Relaxed surfaces of RuMgBaLaO6 (F-43m)

Miller indices refer to the conventional cell with roughly a = 8.0 Å. A slab's termination, or an adsorbate's site, needn't be the most stable one. Unless it was free, the lattice is the bulk crystal's, which may come from another functional.

A (110) slab (4 Ba, 4 La, 4 Mg, 24 O and 4 Ru atoms), relaxed in r2SCAN with the first 16 atoms held:
40
Lattice="5.6235 0 0 0 7.9529 0 0 0 27.1138" pbc="T T F"
Ru 0 0 12.151
O 0 1.941 12.151
Ba 2.812 1.988 12.151
Mg 0 3.976 12.151
O 0 6.012 12.151
La 2.812 5.965 12.151
O 1.373 0 13.524
O 4.251 0 13.524
O 1.439 3.976 13.59
O 4.184 3.976 13.59
Mg 2.812 0 14.963
La 0 1.988 14.963
O 2.812 2.035 14.963
Ru 2.812 3.976 14.963
O 2.812 5.918 14.963
Ba 0 5.965 14.963
O 4.717 0.342 8.314
O 1.131 3.853 8.26
O 2.791 5.91 9.23
Ba 5.585 6.039 9.174
Mg 3.014 0.034 9.327
O 2.685 2.051 9.348
La 5.598 1.931 9.4
Ru 2.605 3.981 9.371
O 4.326 3.936 10.427
O 1.287 7.952 10.645
O 1.656 4.162 10.95
O 4.104 7.826 10.962
O 1.155 0.185 16.163
O 4.331 3.85 16.151
O 1.525 3.976 16.469
O 4.109 7.912 16.687
Ru 0.207 0.005 17.743
La 2.837 5.908 17.714
Mg 5.421 4.011 17.787
O 0.126 6.027 17.766
O 0.02 1.934 17.884
Ba 2.85 2.063 17.94
O 3.717 4.318 18.8
O 1.681 7.829 18.854

A (110) slab (4 Ba, 4 La, 4 Mg, 24 O and 4 Ru atoms, net moment 2.6 μB), relaxed in r2SCAN with the first 20 atoms held:
40
Lattice="5.6235 0 0 0 7.9529 0 0 0 25.6746" pbc="T T F"
Mg 2.812 0 10.712
La 0 1.988 10.712
O 2.812 2.035 10.712
Ru 2.812 3.976 10.712
O 2.812 5.918 10.712
Ba 0 5.965 10.712
O 1.439 3.976 12.084
O 4.184 3.976 12.084
O 1.373 0 12.151
O 4.251 0 12.151
Ru 0 0 13.524
O 0 1.941 13.524
Ba 2.812 1.988 13.524
Mg 0 3.976 13.524
O 0 6.012 13.524
La 2.812 5.965 13.524
O 1.373 0 14.896
O 4.251 0 14.896
O 1.439 3.976 14.963
O 4.184 3.976 14.963
O 0 5.875 7.625
Ba 2.812 2.004 7.991
Ru 0 7.892 8.047
Mg 0 3.979 8.085
O 0 1.984 8.228
La 2.812 5.899 8.238
O 1.666 7.833 8.906
O 3.957 7.833 8.906
O 1.514 4.07 9.171
O 4.11 4.07 9.171
O 2.812 5.919 16.151
O 2.812 2.094 16.288
Mg 2.812 0.023 16.405
Ru 2.812 3.999 16.435
La 0 2.076 16.471
Ba 0 6.137 16.626
O 1.424 3.988 17.533
O 4.2 3.988 17.533
O 1.269 0.504 17.586
O 4.355 0.504 17.586

A (311) slab (10 Ba, 10 La, 10 Mg, 60 O and 10 Ru atoms, net moment 2.1 μB), relaxed in r2SCAN with the first 38 atoms held:
100
Lattice="9.7403 0 0 -3.2468 10.7683 0 0 0 28.9599" pbc="T T F"
O -0.792 2.698 12.639
O -2.416 8.082 12.639
Ba 0 0 12.682
O 4.078 2.733 12.696
Ba -1.623 5.384 12.682
O 3.285 5.361 12.696
O 2.454 8.117 12.696
O 1.662 10.745 12.696
Ru 4.87 4.405 13.281
Ru 3.247 9.789 13.281
O 2.416 0.728 13.923
O 7.286 0.694 13.866
La 1.623 3.426 13.88
O 6.455 3.449 13.866
O 0.792 6.113 13.923
O 5.663 6.078 13.866
La 0 8.81 13.88
O 4.832 8.834 13.866
Mg 8.117 2.447 14.48
Mg 6.494 7.831 14.48
O 4.078 4.166 15.037
O 2.454 9.55 15.037
O 0.039 1.445 15.094
Ba 4.87 1.468 15.079
O -0.792 4.201 15.094
O -1.585 6.829 15.094
Ba 3.247 6.853 15.079
O -2.416 9.585 15.094
Ru 1.623 0.489 15.679
Ru 0 5.874 15.679
O 2.416 2.162 16.264
O 7.286 2.197 16.321
O 1.585 4.918 16.264
La 6.494 4.895 16.278
O 0.792 7.546 16.264
O 5.663 7.581 16.321
O -0.039 10.302 16.264
La 4.87 10.279 16.278
O 2.594 5.239 8.099
O 1.602 7.595 8.179
Ru 3.271 6.87 8.67
O 0.757 3.26 9.108
O 3.965 8.643 9.143
La 0.371 5.847 9.187
O -0.88 8.989 9.195
O 4.975 6.051 9.296
La 1.759 0.524 9.477
Mg 6.596 5.1 9.835
Mg 4.994 10.123 9.82
O 3.799 1.19 10.042
O 9.133 1.087 10.142
O -1.87 6.511 10.11
O 7.848 3.577 10.237
Ba 3.309 3.855 10.208
Ba 1.608 9.407 10.182
O 2.594 6.615 10.39
O 6.428 9.021 10.395
Ru -0.068 2.918 10.74
Ru -1.57 8.327 10.83
O 0.662 4.707 11.325
O 1.567 2.111 11.514
O 5.682 4.61 11.51
La 4.85 7.367 11.476
O 0.095 7.577 11.512
O 3.966 10.253 11.481
O -0.957 10.067 11.555
La 6.647 2.027 11.769
Mg 3.281 1.005 12.085
Mg 1.614 6.38 12.138
Mg 3.238 3.981 16.876
Mg 1.623 9.31 16.914
Ba -0.06 2.891 17.341
O 0.821 0.221 17.426
O 5.667 0.296 17.449
O 4.827 2.927 17.449
O -0.814 5.619 17.446
O 3.456 8.481 17.428
O 4.16 5.691 17.503
Ba -1.596 8.296 17.573
Ru 6.417 1.966 18.098
Ru 4.968 7.406 18.171
La 3.29 1.147 18.479
O 7.075 3.749 18.503
La 1.766 6.594 18.508
O 7.972 0.916 18.578
O 6.5 6.368 18.75
O 2.435 3.617 18.825
O 0.948 8.804 18.791
O 5.73 9.127 18.762
Mg -0.051 0.246 19.183
Mg -1.293 4.958 19.284
O 5.366 1.676 19.695
O 3.858 7.115 19.727
Ba 4.853 4.493 19.846
Ba 3.154 9.794 19.805
O 1.425 1.395 19.876
O 0.596 5.323 19.988
O -0.547 3.154 20.065
Ru 1.225 3.424 20.317
O 2.018 3.533 21.806

A (100) slab (4 Ba, 4 La, 4 Mg, 24 O and 4 Ru atoms, net moment 0.1 μB), relaxed in r2SCAN with the first 20 atoms held:
40
Lattice="5.6235 0 0 0 5.6235 0 0 0 29.7647" pbc="T T F"
Mg 0 0 11.876
O 1.439 1.439 11.876
O 4.184 1.439 11.876
Ru 2.812 2.812 11.876
O 1.439 4.184 11.876
O 4.184 4.184 11.876
O 2.812 2.812 13.818
O 0 0 13.912
Ba 2.812 0 13.865
La 0 2.812 13.865
Ru 0 0 15.853
O 1.373 1.373 15.853
O 4.251 1.373 15.853
Mg 2.812 2.812 15.853
O 1.373 4.251 15.853
O 4.251 4.251 15.853
O 0 0 17.794
La 2.812 0 17.841
Ba 0 2.812 17.841
O 2.812 2.812 17.888
Mg 2.812 2.812 7.916
Ru 0 0 8.013
O 1.392 1.309 7.976
O 4.231 1.309 7.976
O 1.392 4.314 7.976
O 4.231 4.314 7.976
La 2.812 0 9.669
O 0 0 9.86
Ba 0 2.812 9.856
O 2.812 2.812 9.935
Ru 2.812 2.812 19.847
Mg 0 0 19.89
O 1.422 1.435 19.864
O 4.201 1.435 19.864
O 1.422 4.188 19.864
O 4.201 4.188 19.864
La 0 2.812 21.41
O 2.812 2.812 21.824
Ba 2.812 0 21.855
O 0 0 21.965

A (211) slab (8 Ba, 8 La, 8 Mg, 48 O and 8 Ru atoms), relaxed in r2SCAN with the first 24 atoms held:
80
Lattice="5.6235 0 0 0 13.7748 0 0 0 28.8255" pbc="T T F"
O 1.439 5.712 12.809
O 4.184 5.712 12.809
O 1.373 12.654 12.77
O 4.251 12.654 12.77
O 0 1.121 13.563
Ba 2.812 1.148 13.601
Ru 2.812 4.592 13.601
La 2.812 8.035 13.601
O 0 8.063 13.64
Mg 2.812 11.479 13.601
O 1.439 3.471 14.394
O 4.184 3.471 14.394
O 1.373 10.304 14.432
O 4.251 10.304 14.432
Mg 0 2.296 15.224
Ba 0 5.74 15.224
O 2.812 5.712 15.186
Ru 0 9.183 15.224
La 0 12.627 15.224
O 2.812 12.654 15.263
O 1.373 8.063 16.017
O 4.251 8.063 16.017
O 1.439 1.121 16.055
O 4.184 1.121 16.055
O 0.217 5.828 7.687
O 1.25 12.572 8.167
Ba 0.107 1.001 8.509
Ru 5.473 4.503 8.787
O 3.076 7.843 8.836
O 3.17 0.787 8.906
O 3.962 3.586 8.857
Mg 0.044 11.346 8.912
La 5.484 7.97 9.079
O 4.106 10.269 9.438
O 1.238 9.919 9.469
O 1.11 3.43 9.658
La 2.655 12.738 9.946
Mg 2.858 2.199 10.248
O 5.541 5.61 10.335
Ru 2.788 9.085 10.272
Ba 2.746 5.667 10.395
O 5.394 12.686 10.363
O 1.437 1.05 11.134
O 1.449 7.876 11.079
O 4.245 8.046 11.16
O 4.474 1.444 11.251
O 2.771 3.482 11.971
O 2.732 10.079 11.973
Ba 5.582 10.368 12.005
Ru 5.61 13.773 11.954
La 0.107 3.283 12.12
Mg 5.618 6.845 12.051
Mg 2.828 6.856 16.822
O 5.551 10.289 16.834
Ba 2.795 10.377 16.833
Ru 2.772 13.768 16.837
La 2.713 3.414 16.868
O 0.239 3.467 16.965
O 1.312 12.621 17.4
O 4.224 5.623 17.599
O 1.383 5.816 17.727
O 4.09 12.659 17.767
La 5.62 7.874 18.226
O 2.695 1.224 18.374
Ba 5.564 1.115 18.598
Ru 0.01 4.64 18.553
O 3.108 8.029 18.624
Mg 0.029 11.503 18.628
O 4.209 3.54 19.232
O 1.238 9.748 19.167
O 1.431 3.629 19.405
O 4.034 10.49 19.662
O 5.542 6.056 19.874
Mg 2.826 2.385 19.974
O 0.579 12.772 20.03
Ru 2.798 9.243 20.08
Ba 2.842 5.769 20.157
La 2.754 12.907 20.193
O 3.186 0.959 21.11
O 2.677 8.287 21.495
